Relaxed surfaces of Sr2Si2N6PNa (P21/c)

Miller indices refer to the conventional cell with roughly a = 17.9 Å, b = 7.2 Å, c = 5.4 Å, beta = 114.0°. A slab's termination, or an adsorbate's site, needn't be the most stable one. Unless it was free, the lattice is the bulk crystal's, which may come from another functional.

A (012) slab (120 N, 20 Na, 20 P, 40 Si and 40 Sr atoms), relaxed in PBEsol with the first 93 atoms held:
240
Lattice="15.3486 0 0 2.4744 17.6851 0 0 0 28.0719" pbc="T T F"
Sr 12.411 2.105 11.801
N 1.485 4.792 11.835
N 14.594 10.813 11.802
Sr 13.997 13.79 11.771
N 3.116 16.554 11.776
N 4.961 1.421 12.139
N 6.582 13.184 12.083
Na 9.957 9.906 12.248
P 16.071 11.455 12.208
Sr 10.658 15.92 12.238
Si 16.899 17.261 12.225
Sr 9.004 4.244 12.291
Si 15.278 5.579 12.305
N 5.668 7.412 12.356
P 6.943 11.658 12.71
Si 4.927 12.846 12.723
Si 7.754 17.467 12.734
Si 3.331 1.161 12.794
Si 6.158 5.781 12.804
P 4.142 6.97 12.817
N 5.417 11.216 13.171
Si 11.156 13.049 13.222
Sr 2.081 14.384 13.236
Si 9.534 1.367 13.302
Sr 0.427 2.708 13.289
P 10.362 7.173 13.319
Na 16.477 8.722 13.279
N 4.503 5.444 13.444
N 6.124 17.206 13.388
N 11.839 7.815 13.725
N 9.6 13.835 13.692
Sr 14.023 16.523 13.727
N 7.969 2.074 13.751
Sr 12.437 4.837 13.757
N 9.038 8.014 13.843
Na 13.081 10.543 13.82
N 12.408 14.033 13.817
N 10.823 2.328 13.858
N 2.931 2.359 13.933
N 16.265 11.653 13.876
N 4.584 14.054 13.869
N 16.765 17.212 13.922
N 7.288 5.537 14.038
N 15.112 5.516 13.986
N 3.43 7.918 13.979
Na 6.614 9.028 14.035
N 10.657 11.556 14.012
N 8.872 17.242 13.997
Sr 5.673 3.048 14.128
N 7.856 11.756 14.129
Sr 7.258 14.733 14.098
N 11.726 17.496 14.104
N 10.096 5.735 14.163
N 15.193 14.127 14.411
N 13.571 2.364 14.467
P 9.333 12.398 14.536
Si 7.686 0.519 14.553
Sr 2.265 5.187 14.619
Si 8.539 6.522 14.633
Na 3.219 10.849 14.576
Sr 3.92 16.863 14.566
N 14.278 8.355 14.684
P 15.553 12.601 15.038
Si 13.89 0.724 15.061
Si 11.942 2.104 15.121
Si 14.768 6.724 15.132
P 12.753 7.912 15.145
Si 13.538 13.789 15.051
N 14.028 12.158 15.499
Si 4.418 13.991 15.55
Si 2.796 2.31 15.63
Sr 9.038 3.651 15.617
P 3.624 8.116 15.647
Na 9.739 9.664 15.607
Sr 10.692 15.327 15.564
N 12.26 0.464 15.716
N 13.113 6.387 15.772
N 2.862 14.778 16.02
N 1.231 3.017 16.079
Sr 5.699 5.78 16.084
N 5.101 8.758 16.053
Na 6.343 11.486 16.147
N 5.67 14.976 16.145
Sr 7.284 17.466 16.054
N 7.552 0.47 16.25
N 4.085 3.271 16.186
N 2.3 8.957 16.171
N 9.527 12.596 16.204
N 13.194 14.997 16.197
N 15.008 0.5 16.325
N 11.541 3.301 16.261
N 8.374 6.459 16.314
N 12.041 8.86 16.307
N 3.923 6.078 8.018
P 2.292 5.566 8.191
Si 4.317 4.511 8.486
Sr 15.491 12.557 8.664
Sr 13.837 1.023 8.801
N 2.76 3.898 8.774
Sr 3.333 0.693 9.029
Na 5.349 7.823 8.994
Si 9.192 11.268 8.97
N 10.594 12.122 9.017
Si 10.019 17.244 8.97
N 6.012 0.256 9.14
N 8.934 0.443 9.099
Sr 10.628 2.835 9.102
N 5.647 3.776 9.104
N 2.569 12.541 9.109
Sr 12.088 14.561 9.059
N 0.834 0.307 9.182
N 10.156 6.302 9.186
Na 14.569 7.424 9.24
N 7.678 12.004 9.218
Sr 5.155 12.432 9.244
N 14.892 15.147 9.162
N 13.198 3.375 9.282
P 8.718 5.701 9.32
N 14.67 9.934 9.293
N 7.285 6.386 9.388
Na 10.92 8.684 9.42
N 9.727 15.635 9.437
N 6.5 15.851 9.389
N 1.503 6.292 9.45
N 8.759 9.72 9.512
N 8.449 4.15 9.67
N 11.697 0.43 9.806
N 5.845 10.032 9.767
N 13.336 12.288 9.812
Sr 17.39 15.197 9.79
Si 8.041 16.364 9.841
Sr 15.822 3.424 9.885
Si 6.728 4.763 9.943
P 7.315 10.518 10.039
Na 1.392 9.121 10.057
N 12.631 6.423 10.161
P 13.767 10.715 10.34
Si 11.695 11.858 10.323
Si 14.491 16.397 10.264
Si 10.067 0.148 10.391
Si 12.987 4.663 10.374
P 11.114 6.079 10.598
Sr 7.03 1.897 10.754
N 12.208 10.237 10.762
Si 2.472 12.255 10.782
Sr 8.744 13.603 10.818
Si 0.879 0.414 10.88
N 12.819 16.179 10.943
N 11.266 4.493 11.069
P 1.754 6.318 11.091
Na 7.79 8.039 11.242
N 2.235 1.347 11.449
Sr 3.787 3.794 11.416
N 16.283 12.933 11.422
N 14.697 1.143 11.464
N 3.203 6.959 11.462
N 11.263 13.04 11.51
N 3.815 13.1 11.451
Sr 5.364 15.528 11.484
N 9.633 1.337 11.571
N 6.465 4.585 11.601
N 15.76 7.114 11.647
N 2.07 10.699 11.63
N 8.133 16.235 11.585
N 15.591 16.317 11.615
N 14.096 4.509 11.677
N 10.272 7.009 11.673
Na 4.434 9.652 11.657
N 7.749 10.695 11.678
Na 13.415 8.2 11.905
Na 15.231 9.935 16.225
N 3.933 12.458 16.215
Sr 15.929 15.66 16.316
N 2.523 0.747 16.423
Sr 14.306 4.111 16.432
N 15.887 6.523 16.416
N 16.483 12.648 16.4
N 3.379 6.668 16.453
Na 11.929 11.511 16.649
P 2.6 13.247 16.782
N 8.46 15.073 16.813
Si 0.981 1.436 16.867
N 6.849 3.32 16.882
Sr 12.54 17.671 16.914
Sr 10.964 6.069 17.075
Si 1.852 7.458 17.055
N 7.528 9.315 17.055
P 8.65 13.492 17.285
Si 7.09 1.667 17.421
Si 8.017 7.684 17.498
P 5.964 8.87 17.49
Si 6.748 14.87 17.479
Si 5.17 3.16 17.555
N 7.14 13.126 17.745
Na 2.979 10.441 17.818
Sr 2.378 4.666 17.946
P 12.468 9.065 17.932
Si 13.004 14.852 17.87
N 5.463 1.418 17.992
Si 11.344 3.244 17.955
N 6.377 7.295 18.045
Sr 3.893 16.001 18.014
N 13.932 9.563 18.19
N 11.295 15.449 18.173
N 9.686 3.82 18.312
N 11.015 9.883 18.437
N 2.873 13.301 18.413
N 5.094 9.68 18.549
Na 8.823 10.87 18.452
N 12.49 13.233 18.472
P 11.047 13.895 18.543
Sr 13.274 0.361 18.65
N 11.088 1.641 18.65
N 12.534 4.328 18.584
N 6.497 16.144 18.581
N 1.048 1.353 18.664
N 4.836 4.425 18.658
Sr 14.683 7.192 18.726
N 1.83 7.337 18.739
N 12.083 7.587 18.749
Na 5.138 12.161 18.695
N 9.612 13.294 18.7
N 14.133 15.826 18.676
N 8.169 1.257 18.756
Si 9.496 2.215 18.848
Sr 7.446 5 18.773
N 9.179 7.451 18.755
Sr 9.109 16.677 18.768
Si 10.559 8.328 18.936
Sr 3.478 0.756 19.036
Na 14.377 11.738 18.956
N 15.353 4.165 19.112
N 16.934 15.673 19.055
Sr 4.217 7.218 19.224
Si 15.416 14.976 19.299
Si 15.531 2.482 19.476
Si 13.708 3.749 19.546
P 2.122 13.99 19.737
N 15.811 13.458 19.841
N 14.012 2.195 20.206

A (21-1) slab (72 N, 12 Na, 12 P, 24 Si and 24 Sr atoms), relaxed in PBEsol with the first 57 atoms held:
144
Lattice="8.9693 0 0 -2.1736 16.6491 0 0 0 28.3278" pbc="T T F"
Na -1.135 9.936 11.931
Si 2.135 0.23 11.994
N 5.824 13.229 11.965
N 4.134 16.379 11.963
Si 3.263 5.87 12.1
P 7.586 6.989 12.128
N 3.693 7.578 12.106
N 2.053 11.006 12.19
Sr -0.447 13.816 12.165
N 7.935 5.381 12.508
N 1.803 5.285 12.746
N 0.008 7.682 12.693
Na 4.36 10.068 12.673
Sr 3.695 2.939 12.924
N 6.331 7.607 13.076
N 6.228 2.427 13.273
N 4.552 5.525 13.316
Si 0.424 6.085 13.308
P 4.74 7.203 13.33
Sr 6.138 15.863 13.406
Sr 0.015 3.044 13.515
P 1.413 11.704 13.59
Si 5.729 12.822 13.613
N 1.601 13.382 13.604
N -0.075 16.481 13.647
N -0.178 11.3 13.844
Sr 2.458 15.968 13.996
Na 1.793 8.839 14.247
N 6.144 11.225 14.227
N 4.35 13.622 14.174
N 7.187 13.526 14.413
N 4.1 7.902 14.73
Sr 6.6 5.091 14.755
N 2.46 11.329 14.814
P -1.433 11.918 14.793
Si 2.89 13.037 14.821
Si 6.191 2.028 14.926
Si 1.792 0.771 15.034
N 2.019 2.528 14.957
N 0.329 5.678 14.956
Na 7.288 8.971 14.989
Sr 2.861 5.189 15.303
N 6.479 0.338 15.38
N 4.813 2.827 15.526
N 0.31 0.184 15.626
N 7.613 2.673 15.771
Sr 0.088 14.471 15.849
Si 3.33 2.24 16.118
N 3.104 0.483 16.195
Si 7.901 0.983 16.225
Na 4.63 10.689 16.163
N 2.62 13.981 16.196
Si 0.059 6.623 16.331
N 0.489 8.33 16.337
P 4.382 7.742 16.359
N -1.151 11.758 16.421
Sr 5.319 14.569 16.396
Na 2.997 9.167 7.693
N 4.828 10.412 7.891
N 6.51 6.999 8.046
N 4.676 4.495 8.08
Si 6.057 5.371 8.155
Na 6.848 9.525 8.306
N 1.805 4.721 8.517
P 1.524 6.289 8.499
N 2.941 6.995 8.679
Sr 7.089 1.902 8.767
N 0.2 7.075 8.79
N 0.501 1.28 8.92
Si 3.479 5.279 9.021
Sr 1.309 14.962 8.972
N 7.417 4.876 9.115
N 3.354 16.197 9.132
P 7.648 6.572 9.172
Sr 3.021 2.118 9.268
P 4.449 11.057 9.274
N 4.54 12.721 9.573
N 2.93 10.453 9.747
Sr 5.696 15.156 9.664
Si -0.204 12.028 9.776
N -1.548 12.946 9.783
Na 4.89 8.269 10.126
N 0.271 10.449 10.122
N 1.302 12.764 10.183
N 5.63 10.605 10.48
Si 5.945 12.308 10.535
Si 0.423 1.127 10.6
Sr 0.608 4.133 10.632
N 7.175 7.227 10.569
P 1.759 11.141 10.575
Si 5.075 0.113 10.68
N 3.614 4.952 10.673
N 5.223 1.887 10.765
Na 1.631 8.371 10.922
N 8.026 2.057 11.218
Sr 6.013 4.335 11.244
N 1.353 16.142 11.205
N -1.501 16.174 11.281
N 1.828 1.904 11.49
Sr 3.336 13.71 11.648
Si 6.549 1.485 11.889
Na 1.124 10.756 16.747
N 4.733 6.147 16.786
N 5.789 8.465 16.8
N 7.556 6.056 16.998
Sr 0.498 3.8 17.09
N 3.136 8.355 17.245
N 1.408 6.183 17.421
N 2.859 3.062 17.544
Si 6.21 6.969 17.617
P 1.565 7.873 17.585
Sr 2.933 16.601 17.675
Sr 5.916 3.995 17.752
N 5.648 12.068 17.806
P 7.253 12.498 17.77
N -1.584 14.17 17.794
N 7.721 0.599 17.896
Si 2.468 13.613 17.888
Sr 1.434 0.113 18.245
N 2.969 11.948 18.227
Na -0.949 9.641 18.647
N 4.037 14.232 18.639
N 1.153 14.422 18.571
P 4.401 12.596 18.702
N -0.754 12.095 19.001
N 1.138 8.303 19.066
Si 2.978 2.94 19.232
N 7.916 3.286 19.196
Sr 3.618 6.129 19.153
Na 2.88 9.833 19.204
Si -0.398 13.814 19.176
Si 7.585 1.531 19.328
N 6.119 6.762 19.282
Sr -0.437 6.229 19.505
N 3.349 1.217 19.724
N 4.544 3.55 19.803
N 1.678 3.814 19.966
N 6.164 0.936 20.124
Si 4.848 1.933 20.135
Si 0.359 2.829 20.063
Sr 5.914 15.357 20.158
N 0.077 1.182 20.269
N -0.789 14.778 20.49
Sr 1.291 15.628 20.845

A (011) slab (72 N, 12 Na, 12 P, 24 Si and 24 Sr atoms), relaxed in PBEsol with the first 52 atoms held:
144
Lattice="8.9693 0 0 4.2343 17.348 0 0 0 27.5671" pbc="T T F"
Sr 6.423 2.349 11.745
Sr 9.165 13.818 11.761
Si 9.671 5.506 11.889
Na 7.931 8.211 11.863
N 5.374 4.88 12.006
N 9.434 10.802 11.999
P 11.025 11.279 11.975
Si 12.434 16.972 11.962
N 8.152 16.424 12.054
N 8.211 4.68 12.167
N 10.952 16.17 12.193
N 6.787 10.55 12.297
Si 3.63 0.773 12.482
P 5.025 6.469 12.459
Si 6.372 12.244 12.54
N 10.101 6.994 12.727
N 8.427 1.194 12.753
N 1.991 4.611 12.783
N 11.213 12.737 12.805
N 4.777 16.154 12.835
N 3.102 10.354 12.861
Si 6.832 5.104 13.048
P 8.179 10.879 13.129
Si 9.574 16.575 13.106
N 6.416 6.798 13.29
N 2.252 1.178 13.395
N 4.993 12.668 13.42
N 5.052 0.924 13.534
Si 0.769 0.377 13.626
P 2.179 6.069 13.613
N 3.769 6.546 13.589
N 7.83 12.468 13.582
Na 5.273 9.137 13.725
Si 3.533 11.842 13.699
Sr 4.038 3.53 13.827
Sr 6.781 14.999 13.843
N 6.737 3.945 14.288
Sr 9.269 3.348 14.352
Na 10.768 8.891 14.437
Sr 12.07 14.803 14.41
N 9.537 15.421 14.355
N 8.461 9.945 14.473
Sr 6.899 1.138 15.239
N 1.539 5.996 15.176
Na 8.201 7.05 15.212
N 0.463 0.52 15.294
Sr 9.7 12.592 15.296
N 3.263 11.995 15.361
Sr 3.219 0.941 15.806
Sr 5.961 12.41 15.822
Si 6.467 4.099 15.95
Na 4.727 6.804 15.924
Sr 12.692 15.304 7.555
N 2.255 6.369 7.755
N 0.863 0.111 7.923
P 5.12 12.532 7.91
Na 11.083 9.584 8.028
N 3.58 11.897 8.005
N 6.99 0.219 8.091
N 8.261 6.331 8.139
Si 2.228 0.982 8.245
Si 3.697 6.946 8.199
N 9.873 11.688 8.435
Si 6.636 1.78 8.603
Si 9.393 13.274 8.69
N 3.644 0.209 8.836
Si 9.944 6.446 8.846
N 6.292 11.718 8.823
N 2.441 2.523 8.895
N 5.043 6.119 8.893
P 8.038 7.688 8.922
N 4.09 8.464 8.873
N 5.205 14.006 8.888
Si 8.531 0.547 8.969
P 11.367 12.179 9.038
N 5.354 2.676 9.128
N 10.945 13.874 9.21
N 8.097 14.107 9.232
N 8.085 2.217 9.409
N 9.465 8.209 9.394
Si 3.918 1.796 9.548
Sr 7.221 4.682 9.62
Si 6.613 13.224 9.597
P 5.206 7.57 9.717
N 6.739 8.209 9.667
Sr 9.843 16.272 9.737
Na 8.175 10.518 9.825
Sr 3.472 4.587 10.21
N 10.007 5.433 10.202
Na 4.926 10.386 10.305
Sr 6.332 16.067 10.282
N 12.865 16.843 10.298
N 11.67 11.448 10.462
Sr 1.081 2.533 11.132
N 3.805 1.958 11.244
N 4.678 7.509 11.247
Sr 3.912 13.988 11.225
Na 2.395 8.425 11.296
N 6.535 13.409 11.286
N 6.254 9.516 15.857
P 7.831 9.933 16.011
N 2.211 3.43 16.079
Si 9.16 15.525 16.055
N 4.839 15.07 16.206
N 5.052 3.21 16.272
N 3.637 9.115 16.283
N 7.618 14.818 16.397
P 1.901 5.03 16.497
N 7.873 3.181 16.596
Si 3.179 10.774 16.616
Si 4.579 16.783 16.596
N 8.02 11.429 16.749
N 6.893 5.514 16.903
N 10.482 14.679 16.862
N 9.399 17.083 16.859
N 8.851 9.066 16.976
P 5.084 9.431 17.093
Si 3.661 3.565 17.223
N 3.306 5.333 17.303
Na 1.958 7.8 17.376
Si 6.193 15.173 17.367
N 9.583 5.197 17.496
N 4.683 11.047 17.544
N 10.766 11.227 17.495
N 12.138 17.162 17.509
P 8.085 4.53 17.624
N 5.942 16.947 17.728
Si 9.214 10.621 17.848
Sr 3.462 13.386 17.786
Si 10.685 16.225 17.777
Sr 0.943 2.304 18.02
Na 7.606 7.516 18.121
N 5.536 8.555 18.342
Sr 6.184 2.121 18.43
N 3.554 2.345 18.419
Na 5.027 6.218 18.632
Sr 8.541 13.538 18.623
N 5.945 14.228 18.774
Sr 8.044 17.265 19.018
N 7.814 3.88 19.065
N 8.55 11.081 19.34
Sr 6.185 10.72 19.449
N 10.458 16.067 19.456
Sr 4.097 16.204 19.612

A (001) slab (72 N, 12 Na, 12 P, 24 Si and 24 Sr atoms), relaxed in PBEsol with the first 50 atoms held:
144
Lattice="7.191 0 0 0 17.8573 0 0 0 29.503" pbc="T T F"
Sr 6.726 12.407 11.951
Sr 3.13 2.261 12.631
Na 2.965 8 12.621
Sr 3.094 14.053 12.675
N 1.914 17.409 12.94
N 0.687 2.825 13.037
N 2.19 5.126 12.986
N 1.878 11.364 12.996
Si 6.165 3.389 13.127
N 0.692 14.699 13.098
P 6.169 9.318 13.228
Si 6.178 15.182 13.207
N 0.499 8.668 13.261
P 1.022 4.286 13.815
N 6.692 4.936 13.782
Si 1.013 16.279 13.836
Si 1.026 10.215 13.916
N 6.499 16.762 13.945
N 5.313 2.24 14.047
N 6.504 10.779 14.005
N 5.001 8.477 14.057
N 5.277 14.052 14.103
Na 4.226 5.604 14.422
Sr 4.061 11.343 14.412
Sr 4.097 17.408 14.367
Sr 0.465 1.197 15.091
Na 0.63 6.937 15.081
Sr 0.502 12.989 15.136
N 1.406 4.063 15.446
N 1.681 16.346 15.4
N 2.908 1.762 15.498
N 1.718 10.3 15.456
Si 4.622 2.325 15.587
N 2.903 13.635 15.558
N 3.097 7.605 15.721
P 4.617 8.254 15.688
Si 4.608 14.119 15.667
N 4.094 3.872 16.242
P 2.574 3.223 16.275
Si 2.583 15.215 16.296
Si 2.569 9.152 16.376
N 4.288 15.699 16.405
N 5.473 1.177 16.507
N 5.785 7.414 16.517
N 4.283 9.715 16.466
N 5.51 12.989 16.563
Sr 6.689 16.345 16.828
Na 6.561 4.54 16.882
Sr 6.726 10.28 16.872
Sr 3.13 0.134 17.552
Na 1.05 8.65 7.438
Sr 2.753 4.183 7.609
Sr 2.805 15.9 7.623
N 2.215 1.754 7.915
N 2.079 13.65 8.014
N 2.336 6.89 8.188
N 0.737 16.877 8.207
N 0.609 10.772 8.283
N 0.599 4.785 8.412
Si 6.255 5.433 8.596
Si 6.361 17.33 8.596
Si 1.206 0.71 8.741
Si 1.238 12.451 8.792
N 4.966 4.457 8.927
N 6.726 7.031 8.916
P 6.411 11.239 8.884
N 6.565 1.078 9.044
P 1.144 6.318 9.014
N 5.101 16.299 8.991
N 6.561 12.792 9.216
N 5.136 10.401 9.285
Na 4.147 7.685 9.423
Sr 4.115 1.649 9.455
Sr 4.07 13.399 9.5
Sr 0.561 15.001 10.058
Sr 0.491 3.126 10.191
N 1.682 0.632 10.438
N 1.755 12.367 10.446
N 2.839 3.882 10.61
Si 4.508 4.48 10.612
Na 0.742 8.728 10.597
N 2.891 15.746 10.627
N 1.261 6.159 10.706
Si 4.572 16.266 10.684
N 3.08 9.673 10.89
P 4.587 10.289 10.881
N 4.026 6.014 11.305
Si 2.557 17.352 11.346
P 2.508 5.348 11.387
Si 2.551 11.26 11.444
N 5.475 3.404 11.543
N 4.28 17.815 11.473
N 5.787 9.482 11.635
N 4.288 11.792 11.564
N 5.564 15.177 11.57
Sr 6.714 0.564 11.907
Na 6.403 6.559 12.028
Na 2.807 5.981 17.475
Sr 3.119 11.976 17.596
N 0.693 0.749 17.939
N 2.191 3.059 17.868
N 1.969 15.221 17.933
N 1.879 9.136 17.96
N 0.684 12.583 18.03
Si 6.147 1.28 18.059
P 6.103 7.192 18.116
N 0.431 6.526 18.198
Si 6.153 13.045 18.157
P 0.992 2.252 18.622
N 6.675 2.867 18.613
N 4.857 6.381 18.797
Si 0.976 14.132 18.819
Na 4.338 3.813 18.906
Si 0.913 8.06 18.891
N 6.435 8.658 18.893
N 6.487 14.651 18.876
N 5.35 0.173 19.057
N 5.278 11.908 19.065
Sr 4.086 9.414 19.312
Sr 4.156 15.397 19.445
Sr 0.52 10.892 20.048
Sr 0.475 16.998 20.003
Na 0.552 4.855 20.08
N 1.541 2.139 20.218
N 2.965 17.605 20.287
P 4.739 6.222 20.489
N 2.969 11.462 20.459
N 1.506 14.099 20.512
P 2.815 1.301 20.619
N 3.13 5.509 20.588
N 1.371 8.083 20.576
Si 4.834 0.089 20.711
Si 4.801 11.831 20.762
Si 2.66 7.107 20.907
Si 2.766 13.067 20.907
N 4.194 7.756 21.091
N 4.205 1.768 21.22
N 5.931 5.651 21.316
N 4.332 13.52 21.296
N 5.675 16.747 21.489
N 5.81 10.786 21.589
Sr 6.349 8.357 21.894
Sr 6.4 14.497 21.88
Na 4.645 3.89 22.065

A (11-2) slab (120 N, 20 Na, 20 P, 40 Si and 40 Sr atoms), relaxed in PBEsol with the first 95 atoms held:
240
Lattice="15.3486 0 0 -6.136 16.9033 0 0 0 28.3149" pbc="T T F"
N 14.707 1.145 11.822
N -5.495 15.758 11.86
N 2.212 1.382 11.963
N 9.669 1.402 12.042
N 11.241 4.525 11.982
P 1.752 6.255 12.097
P -1.668 10.781 12.111
Sr 3.826 3.881 12.208
Sr 2.047 15.067 12.23
Sr 12.411 2.057 12.33
Na 7.866 7.794 12.271
Si -3.683 11.956 12.287
Si 8.289 16.397 12.402
N 6.501 4.522 12.529
N -3.193 10.279 12.507
N 4.961 1.334 12.571
N -1.323 4.536 12.583
N 3.229 6.834 12.588
N 1.485 4.714 12.735
N 0.428 7.016 12.731
Si 2.545 12.088 12.81
N 10.168 6.901 12.853
Si -0.857 16.531 12.934
Sr 8.819 13.408 13.007
Sr 9.004 4.108 13.111
Na -1.996 7.993 13.061
Na 4.471 9.524 13.056
Si 3.331 0.986 13.184
Si -0.071 5.429 13.308
N 7.655 10.615 13.265
N 2.047 10.501 13.387
N 0.989 12.802 13.383
N -0.754 10.682 13.53
N 3.797 12.981 13.535
N -2.486 16.183 13.547
N 5.668 7.237 13.611
N -4.027 12.995 13.589
Si 9.534 1.12 13.715
Si 6.158 5.56 13.831
Na 9.957 9.723 13.847
Sr 5.412 15.459 13.788
Sr 0.427 2.45 13.888
Sr -1.352 13.635 13.91
P 4.142 6.736 14.006
P 0.722 11.262 14.021
N 6.582 12.992 14.136
N 8.154 16.115 14.076
N 0.262 16.135 14.155
N 7.969 1.758 14.258
N 3.116 16.371 14.296
N 10.823 1.995 14.399
N 4.503 5.138 14.418
N 2.931 2.015 14.477
P 10.362 6.868 14.532
P 6.943 11.394 14.547
Sr 12.437 4.494 14.644
Na 1.128 8.407 14.706
Si 4.927 12.569 14.723
Sr -4.691 15.68 14.666
Si 7.686 0.107 14.838
Sr 5.673 2.671 14.766
N 5.417 10.892 14.942
N 13.571 1.947 15.007
N -0.237 5.135 14.965
N 7.288 5.149 15.019
N 11.839 7.448 15.023
N 10.096 5.328 15.17
N 9.038 7.629 15.167
Si -4.193 12.701 15.245
N 3.43 7.515 15.289
Si 13.89 0.241 15.37
Sr 2.081 14.021 15.443
Sr 2.265 4.722 15.546
Na 6.614 8.606 15.497
Na -2.268 10.137 15.492
Si 11.942 1.599 15.619
Si 8.539 6.042 15.744
N 0.917 11.228 15.7
N 10.657 11.114 15.822
N 9.6 13.415 15.819
N -1.07 7.851 16.047
N 7.856 11.295 15.966
N -2.941 13.594 15.97
N 4.584 13.608 16.024
N 6.124 16.796 15.982
Si 2.796 1.733 16.151
Sr -1.326 16.072 16.223
Sr 9.038 3.063 16.323
Si -0.58 6.174 16.266
Na 3.219 10.336 16.283
Sr 7.258 14.249 16.345
P -2.596 7.349 16.442
P 9.333 11.875 16.457
N 1.416 16.728 16.512
N 8.872 16.748 16.59
N 3.189 0.214 7.845
Sr 6.87 12.15 8.157
Si 0.611 10.885 8.315
Si -2.645 15.486 8.289
Na 2.586 8.452 8.415
N 2 11.748 8.501
Si -4.461 16.739 8.544
N 6.081 9.811 8.592
N -0.914 11.581 8.625
N 9.267 11.875 8.633
N 0.197 9.283 8.686
Sr -3.547 11.937 8.703
N -4.285 15.025 8.686
N 3.719 6.312 8.826
Sr 3.642 14.199 8.884
N -2.736 9.592 9.031
N 6.265 14.784 9.049
P 2.103 5.644 9.076
Na 7.978 8.747 9.081
N -1.457 14.783 9.144
Si 7.715 0.015 9.217
Sr 13.736 1.467 9.219
Si 4.251 4.814 9.308
P -1.26 10.03 9.303
N 4.711 11.929 9.411
N 6.124 0.555 9.483
N 0.834 0.841 9.529
N 9.035 0.956 9.457
N 1.389 15.257 9.529
N 2.773 4.036 9.602
Sr 3.916 1.704 9.737
Sr 10.617 3.169 9.763
P 5.175 10.319 9.779
Si 3.072 11.384 9.803
Sr 8.718 14.406 9.782
Si -0.277 15.77 9.935
N 13.18 3.682 10.036
N 5.544 4.004 9.951
Na -0.782 7.385 10.112
N 3.619 9.751 10.088
N 11.74 0.725 10.171
P 8.668 5.805 10.304
N 10.072 6.475 10.277
Si 9.224 11.52 10.283
Si 5.914 15.843 10.34
N 7.228 6.495 10.386
N 8.386 4.239 10.516
N 1.507 6.312 10.47
Sr 0.119 12.882 10.486
Si 10.123 0.374 10.716
Sr 0.412 3.626 10.671
Na 4.691 7.655 10.687
Na 11.173 8.912 10.69
Si 6.687 4.838 10.871
N -0.815 10.026 10.95
N 8.752 9.932 10.959
N 7.716 12.241 11.01
N 10.552 12.341 11.042
N 4.24 15.57 11.01
N 2.602 12.379 11.124
Si 0.9 0.512 11.297
Si 12.941 4.809 11.292
N 12.55 6.565 11.262
N 5.929 10.194 11.293
Sr -3.217 14.713 11.352
Sr 7.171 1.922 11.453
Na 1.384 9.183 11.471
Sr 5.428 13.084 11.513
P 7.458 10.707 11.63
N -0.534 15.483 11.594
P 11.053 6.145 11.686
N -2.026 12.387 11.736
N 7.003 15.535 11.666
N -0.142 13.607 16.646
N 2.518 0.07 16.683
N 1.246 2.384 16.65
N 13.106 5.753 16.826
N 4.128 2.539 16.882
N 11.558 2.647 16.934
P 3.598 7.369 16.945
P 0.027 11.973 16.889
Sr 5.658 4.985 17.048
Sr -1.007 3.344 17.114
Na 9.701 8.943 17.074
Si 0.978 0.727 17.327
N 5.121 7.92 17.283
N -1.479 11.561 17.292
Si -1.866 13.327 17.28
Sr 4.048 16.182 17.256
N 8.491 5.757 17.432
N 0.507 5.72 17.497
N 3.384 5.813 17.523
N 6.877 2.574 17.555
N 11.912 8.139 17.591
N 2.297 8.072 17.678
Si 4.389 13.256 17.681
Si 7.166 0.86 17.852
Na -0.065 9.156 17.913
Na 6.437 10.52 17.906
Sr -4.697 14.577 17.871
Sr 10.968 5.124 18.04
N 2.677 13.853 18.04
N 9.553 11.84 18.085
Si 5.209 2.245 18.219
N 3.839 11.596 18.16
P 2.4 12.292 18.249
Si 1.862 6.42 18.293
N 1.008 11.593 18.279
N 5.546 0.49 18.429
Na -3.516 10.756 18.412
N 7.427 8.364 18.504
N -2.118 14.467 18.518
N 5.503 14.106 18.591
Si 11.664 2.302 18.652
Si 7.996 6.733 18.762
P 5.876 7.762 18.787
Sr 0.43 14.986 18.81
Sr 2.269 3.357 18.878
N 1.018 0.639 19.025
N 8.329 14.192 18.971
Sr 13.9 0.084 19.083
N 8.329 0.404 19.068
N 11.244 0.637 19.124
N 9.961 2.941 19.143
N 6.365 6.152 19.126
N 13.174 2.852 19.152
P 12.314 8.046 19.236
Si 6.843 13.433 19.261
Sr -2.766 16.741 19.334
Si 9.697 1.28 19.373
Na 3.177 9.417 19.412
N 4.782 3.285 19.504
N -1.54 8.411 19.534
P 8.982 12.558 19.48
Sr 7.601 3.892 19.671
N 7.369 11.917 19.735
Sr -0.872 5.983 19.752
N 1.761 5.841 19.889
N 11.943 6.481 19.872
N 10.868 8.79 19.867
N 4.951 8.199 19.99
N 9.033 6.339 20.08
Na 8.531 9.747 20.111
Si 10.434 7.187 20.216
Sr 4.201 5.769 20.333
